Relaxed crystal structures

Ho6As5Br (C2/m), relaxed in r2SCAN:
{"group": "C2/m", "cell": {"a": 7.093, "b": 12.248, "c": 7.071, "beta": 109.46}, "sites": [["Ho", "4i", 0.2341, 0, 0.7594], ["Ho", "8j", 0.2361, 0.1765, 0.2393], ["As", "2a", 0, 0, 0], ["As", "4g", 0, 0.3394, 0], ["As", "4h", 0, 0.1677, 0.5], ["Br", "2d", 0, 0.5, 0.5]]}

HgZnAsBr (Pmma), relaxed in r2SCAN:
{"group": "Pmma", "cell": {"a": 10.682, "b": 4.318, "c": 9.872}, "sites": [["Hg", "2a", 0, 0, 0], ["Hg", "2e", 0.25, 0, 0.2713], ["Zn", "4j", 0.0839, 0.5, 0.719], ["As", "4i", 0.016, 0, 0.2554], ["Br", "2f", 0.25, 0.5, 0.5378], ["Br", "2f", 0.25, 0.5, 0.9124]]}

Ba2AsBr (R-3m), relaxed in r2SCAN:
{"group": "R-3m", "cell": {"a": 4.785, "c": 23.587}, "sites": [["Ba", "6c", 0, 0, 0.2607], ["As", "3a", 0, 0, 0], ["Br", "3b", 0, 0, 0.5]]}

Ca2AsBr (R-3m), relaxed in r2SCAN:
{"group": "R-3m", "cell": {"a": 4.307, "c": 21.127}, "sites": [["Ca", "6c", 0, 0, 0.264], ["As", "3a", 0, 0, 0], ["Br", "3b", 0, 0, 0.5]]}

Sr2AsBr (R-3m), relaxed in r2SCAN:
{"group": "R-3m", "cell": {"a": 4.55, "c": 22.265}, "sites": [["Sr", "6c", 0, 0, 0.2626], ["As", "3a", 0, 0, 0], ["Br", "3b", 0, 0, 0.5]]}

CdZnAsBr (Pmma), relaxed in r2SCAN:
{"group": "Pmma", "cell": {"a": 10.64, "b": 4.684, "c": 9.095}, "sites": [["Cd", "4i", 0.0684, 0, 0.2862], ["Zn", "2b", 0, 0.5, 0], ["Zn", "2f", 0.25, 0.5, 0.7192], ["As", "4j", 0.0306, 0.5, 0.7454], ["Br", "2e", 0.25, 0, 0.0592], ["Br", "2e", 0.25, 0, 0.5046]]}

HgCd3As2Br2 (Pmma), relaxed in r2SCAN:
{"group": "Pmma", "cell": {"a": 11.203, "b": 4.689, "c": 9.411}, "sites": [["Hg", "2a", 0, 0, 0], ["Cd", "2e", 0.25, 0, 0.291], ["Cd", "4j", 0.0744, 0.5, 0.7156], ["As", "4i", 0.0238, 0, 0.2661], ["Br", "2f", 0.25, 0.5, 0.5048], ["Br", "2f", 0.25, 0.5, 0.927]]}

Cd2AsBr (I-42d), relaxed in r2SCAN:
{"group": "I-42d", "cell": {"a": 6.211, "c": 12.961}, "sites": [["Cd", "8d", 0.1961, 0.25, 0.125], ["As", "4a", 0, 0, 0], ["Br", "4b", 0, 0, 0.5]]}

Hg2As3Br (C2/c), relaxed in r2SCAN:
{"group": "C2/c", "cell": {"a": 8.206, "b": 9.352, "c": 8.26, "beta": 98.56}, "sites": [["Hg", "8f", 0.2217, 0.1309, 0.1557], ["As", "4e", 0, 0.2946, 0.25], ["As", "8f", 0.1273, 0.4383, 0.483], ["Br", "4e", 0, 0.8654, 0.25]]}

PtAsBr (P42/mmc), relaxed in r2SCAN:
{"group": "P4_2/mmc", "cell": {"a": 7.777, "c": 4.975}, "sites": [["Pt", "4j", 0.2495, 0, 0], ["As", "4l", 0.1927, 0, 0.5], ["Br", "4k", 0.2261, 0.5, 0.5]]}

AuHgZn2As2Br2 (Pmma), relaxed in r2SCAN:
{"group": "Pmma", "cell": {"a": 11.159, "b": 3.768, "c": 10.577}, "sites": [["Hg", "2a", 0, 0, 0], ["Au", "2e", 0.25, 0, 0.2541], ["Zn", "4j", 0.099, 0.5, 0.7226], ["As", "4i", 0.0351, 0, 0.2371], ["Br", "2f", 0.25, 0.5, 0.5548], ["Br", "2f", 0.25, 0.5, 0.9017]]}

Sr2AsBr (R-3m), relaxed in r2SCANh:
{"group": "R-3m", "cell": {"a": 4.553, "c": 22.208}, "sites": [["Sr", "6c", 0, 0, 0.2627], ["As", "3a", 0, 0, 0], ["Br", "3b", 0, 0, 0.5]]}
